Relaxed structures from a DFT study of interstitial O in amorphous In-Ga-Zn oxide (In:Ga:Zn = 10:1:1)

They can include metastable forms and reference structures, such as a clean host or a free molecule. Learned potentials proposed many of the starting structures, and made any amorphous part.

A periodic cell (Ga6In60O106Zn6), relaxed in r2SCAN:
178
Lattice="13.3636 0 0 0 13.3636 0 0 0 13.3636" pbc="T T T"
In 4.199 12.654 0.001
In 6.328 10.02 0.129
In 4.251 3.324 0.185
In 10.655 3.661 0.234
O 3.437 8.164 0.246
O 0.931 6.15 0.556
In 8.14 6.451 0.594
O 11.139 1.617 0.818
O 4.285 5.519 0.878
O 1.448 9.948 0.882
O 2.272 13.074 0.87
In 7.601 3.337 0.994
O 12.517 4.215 1.011
O 6.654 8.189 1.235
O 4.546 10.683 1.235
Zn 8.288 12.598 1.184
O 2.546 3.103 1.367
O 10.017 9.788 1.444
In 2.692 6.761 1.581
In 12.978 9.393 1.605
O 7.901 1.183 1.674
O 7.357 11.023 1.741
O 5.651 2.881 1.804
O 4.715 0.067 1.926
In 12.983 2.261 1.905
O 7.091 5.176 1.893
O 9.538 3.446 2.113
O 10.101 12.739 2.054
O 12.269 7.628 2.24
In 2.73 1.2 2.337
In 2.849 10.055 2.38
In 9.891 1.376 2.601
Zn 5.19 4.688 2.575
In 13.051 5.727 2.552
O 8.822 7.125 2.597
In 8.232 9.186 2.554
Zn 5.495 7.932 2.809
In 6.197 1.097 2.902
O 12.558 10.961 2.882
O 3.636 8.172 3.006
In 5.559 11.359 2.967
In 10.525 11.029 3.113
O 0.804 1.175 3.231
O 1.647 6.356 3.335
Zn 10.67 7.463 3.298
O 0.457 3.897 3.383
O 11.619 2.289 3.577
O 11.335 5.729 3.838
O 5.529 6.211 3.809
O 1.436 9.358 3.834
O 6.445 9.417 3.827
O 3.593 11.392 3.83
In 7.634 5.993 3.884
O 4.066 3.762 4.037
In 10.39 3.953 4.15
O 9.865 9.091 4.063
O 6.714 12.62 4.051
In 2.22 4.574 4.298
O 3.425 1.047 4.354
O 9.106 1.645 4.646
In 0.209 10.735 4.645
O 8.391 4.295 4.662
O 6.129 1.683 4.879
In 0.006 2.413 4.864
In 2.55 7.899 4.901
Ga 2.999 12.721 4.95
O 10.289 11.408 5.136
Ga 4.466 2.457 5.292
O 10.181 0.996 5.393
O 1.226 12.331 5.456
O 3.111 5.98 5.725
In 7.584 2.838 5.889
In 5.19 5.779 5.897
O 6.964 6.983 5.892
In 6.301 9.023 5.891
O 12.408 9.801 6.014
In 6.291 12.781 6.046
O 11.318 3.715 6.101
O 1.304 3.763 6.062
In 10.271 9.475 6.126
O 0.932 7.403 6.242
O 4.141 8.815 6.233
Ga 9.887 12.725 6.245
O 5.737 3.78 6.332
O 4.092 12.505 6.421
O 13.294 1.43 6.727
Ga 12.877 8.269 6.914
O 8.298 9.077 6.877
O 3.63 2.267 6.963
O 11.135 7.556 6.985
O 6.092 10.799 7.021
O 8.231 12.563 6.979
In 11.136 1.934 7.185
O 8.985 5.349 7.329
In 1.6 5.672 7.314
In 11.138 5.45 7.352
In 0.494 12.738 7.364
O 8.806 2.31 7.505
In 3.894 10.577 7.507
O 11.136 13.161 7.513
O 6.164 0.854 7.579
In 1.577 2.517 7.815
In 8.063 7.094 7.901
O 5.091 5.742 7.985
O 1.811 10.806 8.075
In 4.167 0.496 8.161
O 13.091 5.164 8.171
O 10.317 10.36 8.181
In 8.078 10.757 8.189
In 4.683 3.694 8.286
O 2.022 0.435 8.402
O 2.599 4.282 8.719
O 13.036 8.714 8.683
In 7.925 0.747 8.772
O 2.392 6.978 8.845
In 8.669 3.924 8.942
In 4.522 7.398 9.032
O 6.518 7.962 8.983
O 11.638 2.258 9.153
O 4.072 12.057 9.244
O 13.117 12.463 9.29
O 10.634 4.877 9.436
In 1.6 8.905 9.368
O 3.808 9.345 9.369
In 11.03 12.063 9.417
In 11.133 8.824 9.504
O 6.389 3.448 9.551
O 8.986 12.408 9.553
O 4.12 2.009 9.695
O 9.205 7.983 9.711
O 0.794 2.537 9.881
O 6.992 10.56 9.947
In 12.578 4.121 9.967
O 8.072 5.6 10.015
In 2.001 12.009 9.962
Zn 13.098 0.893 10.161
O 8.81 2.193 10.21
O 6.707 0.221 10.408
In 2.378 5.573 10.534
In 4.992 10.787 10.637
Ga 10.543 2.008 10.658
In 7.398 8.53 10.812
O 4.468 6.117 10.881
In 9.866 6.219 10.937
O 11.708 7.236 10.852
O 1.064 10.338 10.915
In 5.795 1.875 11.049
In 2.526 1.994 11.039
In 6.387 5.011 11.004
O 11.074 10.442 10.987
O 11.318 0.358 11.062
O 1.433 0.205 11.308
O 1.714 7.74 11.332
In 7.863 12.013 11.327
O 0.433 5.138 11.39
O 11.34 3.336 11.655
O 5.477 9.004 11.797
Zn 12.814 10.687 11.879
O 3.328 11.32 11.869
O 2.786 3.89 11.967
O 6.891 6.686 12.211
In 13.266 7.123 12.212
O 8.231 9.856 12.279
O 4.168 1.342 12.429
O 6.112 3.471 12.448
In 2.387 9.516 12.432
O 5.989 11.829 12.416
In 4.948 7.11 12.78
O 9.662 7.249 12.78
In 10.213 9.273 12.787
O 9.059 12.757 12.804
O 8.838 4.521 13.02
O 12.393 9.028 12.978
Ga 0.9 0.079 13.104
O 12.844 12.234 13.109
In 11.014 13.191 13.148
In 1.032 4.031 13.243
O 0.469 1.883 13.323

A periodic cell (Ga6In60O106Zn6), relaxed in HSE06:
178
Lattice="13.3636 0 0 0 13.3636 0 0 0 13.3636" pbc="T T T"
In 6.335 10.018 0.13
In 4.257 3.308 0.172
In 10.658 3.643 0.244
O 3.422 8.148 0.236
O 0.928 6.133 0.537
In 8.131 6.438 0.599
O 11.131 1.603 0.825
O 2.28 13.086 0.832
O 4.272 5.516 0.878
O 1.452 9.929 0.906
O 12.52 4.2 1.011
In 7.62 3.329 1.053
O 6.669 8.204 1.248
O 4.552 10.675 1.235
Zn 8.316 12.593 1.195
O 2.559 3.071 1.332
O 10.001 9.786 1.456
In 2.682 6.748 1.571
In 12.978 9.38 1.605
O 7.901 1.181 1.7
O 7.353 11.022 1.743
O 5.659 2.882 1.792
O 4.714 0.08 1.896
In 12.975 2.259 1.907
O 7.101 5.173 1.915
O 9.563 3.42 2.148
O 10.089 12.734 2.109
O 12.29 7.622 2.248
In 2.735 1.188 2.312
In 2.865 10.034 2.386
In 13.05 5.71 2.549
In 9.9 1.364 2.62
Zn 5.18 4.687 2.572
O 8.813 7.129 2.608
In 8.229 9.183 2.557
Zn 5.495 7.929 2.813
In 6.183 1.092 2.895
O 12.553 10.92 2.896
O 3.629 8.149 2.999
In 5.565 11.351 2.954
In 10.529 11.02 3.129
O 0.814 1.162 3.197
O 1.638 6.341 3.314
Zn 10.672 7.461 3.287
O 0.467 3.88 3.385
O 11.64 2.271 3.601
O 11.336 5.711 3.803
O 5.55 6.205 3.821
O 6.447 9.421 3.83
O 3.603 11.398 3.798
In 7.639 5.987 3.883
O 1.47 9.371 3.861
O 4.037 3.768 4.031
O 9.864 9.1 4.071
O 6.648 12.632 4.071
In 10.413 3.945 4.164
O 3.424 1.037 4.334
In 2.205 4.585 4.309
O 9.112 1.656 4.648
In 0.212 10.719 4.646
O 8.426 4.332 4.694
O 6.131 1.734 4.844
In 0.059 2.358 4.838
In 2.552 7.902 4.907
Ga 3.016 12.709 4.932
O 10.312 11.418 5.152
Ga 4.463 2.463 5.274
O 10.14 1.016 5.408
O 1.243 12.307 5.447
O 3.102 5.988 5.717
In 7.578 2.862 5.864
In 5.183 5.791 5.897
O 6.937 7.01 5.912
In 6.286 9.032 5.881
O 12.418 9.796 6.014
O 1.302 3.744 6.056
O 11.267 3.739 6.136
In 10.28 9.487 6.131
In 6.277 12.74 6.066
O 4.128 8.844 6.208
Ga 9.864 12.739 6.241
O 5.735 3.8 6.324
O 0.948 7.415 6.263
O 4.079 12.486 6.423
O 13.304 1.403 6.705
Ga 12.879 8.269 6.921
O 8.299 9.097 6.883
O 3.646 2.262 6.951
O 11.146 7.555 6.958
O 6.077 10.776 7.033
O 8.213 12.53 6.967
In 11.147 1.947 7.174
In 1.604 5.683 7.322
O 8.98 5.401 7.382
In 11.131 5.467 7.37
In 0.578 12.718 7.363
O 8.751 2.34 7.499
In 3.888 10.566 7.514
O 6.16 0.806 7.581
O 11.029 13.224 7.555
In 1.592 2.516 7.797
In 8.064 7.144 7.888
O 5.025 5.753 7.966
O 1.823 10.821 8.099
In 4.173 0.487 8.158
O 13.096 5.181 8.162
O 10.322 10.364 8.184
In 8.083 10.762 8.199
In 4.685 3.7 8.268
O 2.044 0.447 8.401
O 2.601 4.28 8.7
O 13.034 8.717 8.69
In 7.932 0.755 8.763
In 8.665 3.944 8.94
O 2.379 6.97 8.878
O 6.523 7.893 9.044
O 11.661 2.292 9.135
In 4.516 7.382 9.061
O 13.101 12.478 9.237
O 4.077 12.051 9.256
O 10.656 4.892 9.438
In 1.59 8.899 9.395
O 3.807 9.329 9.359
In 11.016 12.081 9.4
O 6.365 3.48 9.548
In 11.138 8.853 9.521
O 8.967 12.402 9.55
O 4.123 2.007 9.675
O 9.214 7.989 9.709
O 0.811 2.543 9.855
O 6.994 10.549 9.949
In 12.594 4.132 9.95
In 2.02 12.003 9.979
Zn 13.102 0.901 10.108
O 8.108 5.552 10.104
O 8.834 2.207 10.17
O 6.744 0.263 10.425
In 2.381 5.537 10.52
Ga 10.559 2.043 10.629
In 4.994 10.762 10.636
In 7.407 8.525 10.83
O 4.453 6.107 10.889
In 9.889 6.245 10.918
O 11.711 7.271 10.875
O 1.065 10.357 10.921
O 11.312 0.383 11.029
In 5.783 1.892 11.03
In 2.536 1.988 11.012
In 6.388 5.009 11.024
O 11.073 10.457 10.983
O 1.436 0.213 11.288
O 1.699 7.776 11.346
In 7.854 12.024 11.324
O 0.445 5.143 11.372
O 11.337 3.351 11.658
O 5.488 8.998 11.805
Zn 12.803 10.692 11.884
O 3.34 11.299 11.87
O 2.77 3.87 11.956
O 6.863 6.674 12.243
In 13.277 7.124 12.206
O 8.235 9.843 12.281
O 4.168 1.334 12.399
O 6.085 3.466 12.428
O 5.988 11.816 12.403
In 2.375 9.525 12.45
In 4.927 7.107 12.772
O 9.637 7.242 12.772
In 10.203 9.26 12.808
O 9.081 12.714 12.805
O 12.379 9.035 12.991
Ga 0.899 0.098 13.085
O 8.832 4.486 13.094
O 12.833 12.267 13.087
In 11.015 13.225 13.095
In 1.032 4.018 13.235
O 0.45 1.889 13.329
In 4.204 12.654 13.348

A periodic cell (Ga6In60O106Zn6, charge -1, net moment 1 μB), relaxed in r2SCAN:
178
Lattice="13.3636 0 0 0 13.3636 0 0 0 13.3636" pbc="T T T"
O 0.445 1.898 0.023
In 4.279 3.323 0.201
In 6.35 10.007 0.174
In 10.642 3.61 0.299
O 3.432 8.156 0.283
O 0.973 6.136 0.584
In 8.137 6.439 0.669
O 2.288 13.017 0.81
O 4.286 5.522 0.932
O 11.134 1.622 0.954
O 12.483 4.253 0.991
O 1.416 9.868 0.972
In 7.641 3.317 1.152
Zn 8.301 12.603 1.22
O 6.699 8.194 1.299
O 4.551 10.667 1.272
O 2.586 3.059 1.359
O 10.085 9.798 1.485
In 12.857 9.388 1.567
In 2.696 6.768 1.662
O 7.907 1.185 1.76
O 7.397 11.006 1.775
O 4.695 0.091 1.899
O 5.646 2.888 1.866
In 12.957 2.344 2
O 7.109 5.158 1.988
O 10.106 12.742 2.06
O 12.249 7.57 2.164
In 2.765 1.16 2.258
O 9.617 3.401 2.283
In 2.818 10.087 2.457
Zn 5.149 4.69 2.636
In 13.089 5.706 2.553
In 8.31 9.176 2.616
O 8.846 7.098 2.686
In 9.854 1.32 2.821
O 12.546 10.939 2.833
O 0.769 0.875 2.942
In 6.165 1.069 2.926
Zn 5.504 7.926 2.853
In 5.609 11.278 3
O 3.629 8.205 3.062
In 10.541 11.104 3.228
O 0.479 3.84 3.259
Zn 10.722 7.426 3.342
O 1.632 6.365 3.417
O 11.647 2.109 3.786
O 5.562 6.216 3.838
O 3.659 11.427 3.849
O 11.433 5.733 3.924
O 6.484 9.399 3.865
In 7.671 5.926 3.977
O 1.487 9.533 4.041
O 3.994 3.859 4.122
O 9.987 9.067 4.093
O 6.644 12.627 4.077
O 3.368 1.122 4.321
In 10.554 3.939 4.263
In 2.054 4.507 4.427
O 8.488 4.211 4.709
In 0.119 10.908 4.665
O 11.989 12.641 4.745
In 13.239 1.027 4.761
O 9.102 1.198 4.869
O 6.065 1.669 4.891
Ga 3.094 12.777 4.932
In 2.511 7.928 4.961
O 9.58 11.403 5.057
Ga 4.452 2.524 5.314
O 1.291 12.528 5.422
In 7.633 2.71 5.841
O 3.088 6.05 5.774
Ga 9.552 13.036 5.844
In 5.149 5.765 5.897
O 6.949 6.978 5.928
In 6.292 9.026 5.926
O 12.318 9.894 6.007
In 10.188 9.604 6.14
In 6.251 12.833 6.078
O 5.773 3.775 6.33
O 11.179 3.796 6.275
O 1.269 3.952 6.263
O 0.9 7.499 6.335
O 4.149 8.848 6.293
O 4.081 12.554 6.463
O 13.357 1.346 6.799
Ga 12.838 8.395 6.943
O 8.255 9.101 6.928
O 3.599 2.288 6.974
O 6.08 10.833 7.036
O 8.143 12.687 7.035
O 10.886 13.324 7.104
In 11.168 1.998 7.207
O 11.11 7.666 7.152
O 8.983 5.431 7.396
In 1.569 5.734 7.383
O 8.814 2.34 7.527
In 11.125 5.544 7.478
In 3.925 10.599 7.544
In 0.698 12.667 7.453
O 6.128 0.959 7.596
In 1.562 2.579 7.81
In 8.02 7.137 7.934
O 5.103 5.759 7.996
O 1.843 10.903 8.117
In 4.179 0.538 8.212
O 10.275 10.412 8.186
In 8.06 10.849 8.169
In 4.697 3.711 8.295
O 13.06 5.283 8.318
O 2.069 0.466 8.549
O 13.038 8.902 8.701
In 7.909 0.794 8.769
O 2.635 4.304 8.806
In 8.636 3.956 8.949
O 2.376 7.003 8.915
O 6.485 7.979 9.045
In 4.499 7.399 9.05
O 11.628 2.231 9.192
O 12.976 12.538 9.2
O 4.141 12.067 9.277
In 1.581 8.917 9.443
O 3.782 9.363 9.399
In 10.979 12.085 9.356
O 10.604 4.855 9.508
In 11.111 8.832 9.484
O 6.397 3.478 9.57
O 8.988 12.47 9.563
O 4.144 2.045 9.729
O 9.193 7.996 9.751
O 0.778 2.559 9.887
In 12.559 4.12 10.031
O 7.031 10.575 9.964
O 8.066 5.613 10.084
In 2.117 12.031 10.081
Zn 13.068 0.907 10.172
O 8.785 2.218 10.233
O 6.701 0.224 10.414
In 2.378 5.549 10.576
Ga 10.51 2.001 10.692
In 5.032 10.757 10.661
O 11.713 7.246 10.849
O 4.459 6.132 10.917
In 7.411 8.535 10.85
O 1.063 10.402 10.949
In 2.519 2.007 11.031
In 6.376 5.02 11.047
In 9.867 6.24 10.966
O 11.034 10.46 10.967
O 11.299 0.366 11.116
In 5.814 1.888 11.07
O 1.391 0.225 11.328
In 7.879 12.039 11.345
O 0.433 5.137 11.444
O 1.681 7.784 11.382
O 11.312 3.316 11.702
O 5.501 8.998 11.835
Zn 12.763 10.737 11.841
O 3.352 11.29 11.88
O 2.788 3.882 12.001
In 13.25 7.106 12.249
O 6.881 6.671 12.288
O 8.234 9.872 12.314
O 4.171 1.327 12.425
O 6.007 11.813 12.44
O 6.108 3.471 12.471
In 2.348 9.524 12.507
In 4.933 7.105 12.817
O 9.644 7.247 12.817
In 10.203 9.281 12.808
O 9.042 12.806 12.833
O 12.379 9.041 12.931
Ga 0.865 0.102 13.141
O 12.822 12.24 13.126
O 8.824 4.478 13.161
In 11.004 13.232 13.228
In 1.044 4.015 13.296
In 4.225 12.644 13.358

A periodic cell (Ga6In60O106Zn6, charge -1, net moment 1 μB), relaxed in HSE06:
178
Lattice="13.3636 0 0 0 13.3636 0 0 0 13.3636" pbc="T T T"
O 0.434 1.911 0.028
In 4.287 3.309 0.191
In 6.359 10.01 0.172
In 10.65 3.594 0.309
O 3.414 8.138 0.27
O 0.964 6.127 0.566
In 8.125 6.418 0.67
O 2.291 13.04 0.785
O 4.276 5.521 0.938
O 11.132 1.616 0.957
O 12.484 4.242 0.995
O 1.438 9.876 0.973
Zn 8.323 12.597 1.231
O 2.601 3.035 1.331
In 7.689 3.306 1.271
O 6.703 8.202 1.306
O 4.562 10.662 1.273
O 10.027 9.784 1.488
In 2.686 6.75 1.647
In 12.911 9.34 1.569
O 7.916 1.17 1.82
O 7.384 11.01 1.782
O 4.692 0.109 1.871
O 5.67 2.885 1.852
In 12.959 2.345 2.003
O 7.116 5.16 2.019
O 10.116 12.731 2.079
In 2.769 1.156 2.25
O 12.257 7.557 2.181
O 9.64 3.358 2.336
In 2.844 10.062 2.45
Zn 5.142 4.683 2.636
In 13.079 5.69 2.557
In 8.29 9.163 2.611
O 8.829 7.097 2.697
O 12.538 10.855 2.837
O 0.783 0.895 2.949
In 6.147 1.058 2.926
In 9.88 1.287 2.857
Zn 5.502 7.91 2.855
O 3.624 8.18 3.048
In 5.609 11.264 2.998
In 10.545 11.073 3.205
O 0.489 3.838 3.254
Zn 10.711 7.428 3.34
O 1.625 6.353 3.395
O 11.667 2.11 3.798
O 3.655 11.426 3.82
O 11.418 5.715 3.902
O 5.573 6.204 3.857
O 6.476 9.398 3.868
In 7.668 5.932 3.987
O 1.505 9.518 4.021
O 3.964 3.839 4.103
O 9.959 9.079 4.101
O 6.579 12.627 4.103
O 3.377 1.095 4.311
In 10.552 3.933 4.277
In 2.048 4.518 4.426
In 0.138 10.876 4.646
O 12.055 12.65 4.621
O 8.492 4.237 4.732
In 13.272 1.065 4.76
O 9.127 1.198 4.895
O 6.073 1.708 4.866
Ga 3.094 12.755 4.927
In 2.511 7.927 4.954
O 9.715 11.443 5.087
Ga 4.447 2.525 5.301
O 1.294 12.488 5.433
In 7.623 2.728 5.827
O 3.084 6.059 5.757
In 5.142 5.781 5.907
O 6.928 7.004 5.946
In 6.276 9.036 5.92
Ga 9.546 13.052 5.898
O 12.342 9.912 6.017
In 10.206 9.612 6.141
In 6.231 12.797 6.1
O 5.753 3.791 6.321
O 11.155 3.802 6.29
O 1.289 3.961 6.266
O 0.918 7.516 6.345
O 4.137 8.877 6.265
O 4.066 12.528 6.467
O 13.362 1.338 6.783
Ga 12.841 8.397 6.944
O 8.255 9.125 6.922
O 3.605 2.28 6.965
O 8.12 12.653 7.032
O 11.122 7.659 7.083
O 6.065 10.81 7.053
O 10.811 0.015 7.213
In 11.169 2.017 7.224
O 8.982 5.474 7.437
In 1.573 5.746 7.382
O 8.757 2.369 7.523
In 11.123 5.559 7.48
In 0.728 12.658 7.457
O 6.117 0.914 7.598
In 3.915 10.585 7.554
In 1.576 2.581 7.799
In 8.031 7.185 7.92
O 5.045 5.769 7.986
O 1.85 10.901 8.147
In 4.172 0.527 8.207
O 10.277 10.412 8.188
In 8.057 10.844 8.182
In 4.695 3.714 8.276
O 13.062 5.293 8.299
O 2.074 0.465 8.539
O 13.029 8.877 8.709
In 7.91 0.801 8.762
O 2.64 4.301 8.79
In 8.63 3.976 8.949
O 2.365 6.997 8.94
In 4.494 7.388 9.08
O 6.496 7.915 9.095
O 11.652 2.278 9.19
O 12.954 12.556 9.161
O 4.141 12.061 9.29
In 10.957 12.134 9.284
O 3.786 9.348 9.394
O 10.624 4.878 9.498
In 1.568 8.915 9.461
In 11.115 8.879 9.521
O 6.378 3.507 9.55
O 8.968 12.463 9.558
O 4.138 2.041 9.707
O 9.202 8.005 9.744
O 0.795 2.566 9.865
In 12.573 4.14 10.012
O 7.03 10.568 9.969
Zn 13.072 0.914 10.145
In 2.134 12.026 10.095
O 8.807 2.233 10.193
O 8.098 5.569 10.162
O 6.732 0.264 10.428
In 2.384 5.511 10.556
Ga 10.523 2.047 10.677
In 5.035 10.74 10.663
O 4.441 6.13 10.924
In 9.888 6.263 10.945
O 11.711 7.279 10.872
In 7.42 8.534 10.864
In 5.795 1.904 11.046
In 2.526 2.005 11.012
In 6.365 5.025 11.045
O 1.062 10.42 10.953
O 11.029 10.474 10.976
O 11.29 0.407 11.097
O 1.398 0.233 11.312
In 7.871 12.053 11.342
O 0.445 5.148 11.422
O 1.665 7.825 11.39
O 11.3 3.358 11.702
O 5.511 8.994 11.844
Zn 12.753 10.747 11.849
O 3.363 11.275 11.882
O 2.767 3.866 11.994
In 13.262 7.111 12.235
O 6.854 6.653 12.315
O 8.237 9.855 12.315
O 4.169 1.315 12.396
O 6.045 3.48 12.417
O 6.005 11.805 12.429
In 2.348 9.531 12.51
In 4.919 7.103 12.815
O 9.619 7.231 12.81
In 10.196 9.26 12.83
O 9.05 12.78 12.834
O 12.37 9.042 12.952
Ga 0.865 0.123 13.126
O 12.81 12.281 13.104
In 10.998 13.261 13.188
In 1.042 4.011 13.288
O 8.817 4.43 13.252
In 4.225 12.652 13.344

A periodic cell (Ga6In60O106Zn6, charge -2), relaxed in r2SCAN:
178
Lattice="13.3636 0 0 0 13.3636 0 0 0 13.3636" pbc="T T T"
O 0.448 1.9 0.021
In 4.288 3.312 0.197
In 6.332 10.004 0.177
In 10.647 3.606 0.313
O 3.442 8.159 0.273
O 0.992 6.131 0.574
In 8.137 6.463 0.68
O 2.271 12.996 0.803
O 4.279 5.526 0.934
O 11.138 1.621 0.961
O 12.49 4.251 0.986
O 1.391 9.779 0.992
In 7.661 3.328 1.188
Zn 8.307 12.607 1.242
O 2.596 3.046 1.349
O 6.715 8.209 1.303
O 4.533 10.667 1.276
In 12.77 9.365 1.523
O 10.142 9.834 1.466
In 2.696 6.798 1.664
O 7.912 1.194 1.796
O 7.393 11.01 1.768
O 4.681 0.12 1.857
O 5.655 2.906 1.865
In 12.973 2.349 2.014
O 7.118 5.174 2.001
O 12.197 7.514 2.071
O 10.102 12.752 2.07
In 2.754 1.147 2.254
O 9.626 3.401 2.301
In 13.097 5.711 2.54
In 2.771 10.107 2.478
Zn 5.15 4.71 2.63
In 8.379 9.233 2.616
O 8.846 7.126 2.698
Zn 5.513 7.951 2.849
O 12.595 10.899 2.78
In 6.137 1.072 2.916
In 9.861 1.318 2.857
O 0.778 0.884 2.951
In 5.604 11.254 3.001
O 3.633 8.233 3.066
O 0.514 3.87 3.222
Zn 10.733 7.425 3.337
In 10.649 11.226 3.339
O 1.631 6.393 3.419
O 11.659 2.128 3.773
O 5.563 6.238 3.832
O 3.655 11.457 3.826
O 11.454 5.743 3.944
O 6.511 9.406 3.868
In 7.675 5.945 3.985
O 4.011 3.882 4.134
O 10.045 9.089 4.072
O 1.506 9.582 4.12
O 6.61 12.638 4.058
O 3.433 1.123 4.299
In 10.571 3.948 4.276
In 2.059 4.517 4.425
In 13.107 0.842 4.723
O 8.499 4.22 4.708
In 0.063 10.941 4.665
O 11.897 12.537 4.811
O 9.213 1.171 4.946
O 6.11 1.695 4.875
Ga 3.099 12.793 4.931
In 2.503 7.941 4.97
O 9.485 11.368 5.09
Ga 4.483 2.53 5.307
O 1.301 12.54 5.418
In 7.667 2.709 5.846
O 3.085 6.056 5.77
In 5.145 5.757 5.882
O 6.95 6.971 5.927
In 6.299 9.022 5.925
Ga 9.699 12.979 5.914
O 12.303 9.836 5.987
In 10.181 9.586 6.135
In 6.295 12.822 6.071
O 5.787 3.776 6.333
O 11.172 3.795 6.29
O 1.271 3.954 6.259
O 0.893 7.476 6.34
O 4.158 8.842 6.302
O 4.101 12.549 6.451
O 13.308 1.321 6.771
Ga 12.829 8.369 6.945
O 8.252 9.084 6.939
O 3.607 2.289 6.957
O 6.083 10.826 7.033
O 8.166 12.673 7.04
In 11.173 2 7.232
O 11.098 7.648 7.174
O 10.764 0 7.394
O 8.973 5.425 7.405
In 1.569 5.723 7.386
In 0.676 12.671 7.44
O 8.802 2.361 7.548
In 11.117 5.536 7.493
In 3.922 10.604 7.533
O 6.142 0.947 7.586
In 1.548 2.556 7.778
In 8.021 7.133 7.941
O 5.089 5.759 7.981
O 1.838 10.902 8.106
In 4.188 0.534 8.193
O 10.278 10.41 8.176
In 8.062 10.845 8.175
In 4.694 3.709 8.286
O 13.059 5.279 8.323
O 2.069 0.472 8.51
O 13.037 8.895 8.699
In 7.94 0.765 8.756
O 2.634 4.296 8.802
O 2.373 6.999 8.913
In 8.621 3.954 8.963
In 4.493 7.399 9.036
O 6.482 7.958 9.054
O 11.643 2.264 9.215
O 13.005 12.521 9.225
O 4.124 12.07 9.275
In 10.966 12.135 9.301
In 1.578 8.914 9.441
O 3.776 9.361 9.388
O 10.596 4.853 9.516
In 11.107 8.845 9.484
O 6.391 3.49 9.568
O 8.964 12.429 9.597
O 4.151 2.039 9.711
O 9.187 8.003 9.758
O 0.788 2.555 9.873
In 12.562 4.125 10.037
O 7.006 10.561 9.959
O 8.066 5.614 10.099
In 2.092 12.03 10.063
Zn 13.066 0.911 10.168
O 8.783 2.209 10.24
O 6.701 0.223 10.401
In 2.379 5.544 10.572
Ga 10.511 2.016 10.699
In 5.015 10.751 10.656
O 11.719 7.23 10.829
O 4.457 6.131 10.909
In 7.404 8.539 10.852
O 1.057 10.396 10.946
In 2.526 2.011 11.013
In 6.369 5.023 11.05
In 9.868 6.246 10.969
O 11.014 10.467 10.959
O 11.294 0.378 11.114
In 5.821 1.887 11.055
O 1.399 0.229 11.321
O 0.439 5.131 11.445
O 1.681 7.78 11.378
In 7.863 12.032 11.358
O 11.303 3.334 11.712
O 5.495 8.993 11.832
Zn 12.746 10.75 11.806
O 3.337 11.28 11.876
O 2.795 3.881 11.995
In 13.248 7.101 12.244
O 6.875 6.667 12.298
O 8.215 9.886 12.314
O 4.17 1.325 12.406
O 5.989 11.808 12.435
O 6.105 3.467 12.46
In 2.327 9.521 12.519
In 4.928 7.098 12.811
O 9.628 7.271 12.806
In 10.191 9.308 12.794
O 9.025 12.821 12.845
O 12.377 9.034 12.877
Ga 0.857 0.105 13.13
O 12.812 12.246 13.102
O 8.83 4.489 13.188
In 10.993 13.236 13.229
In 1.058 4.012 13.303
In 4.208 12.641 13.343
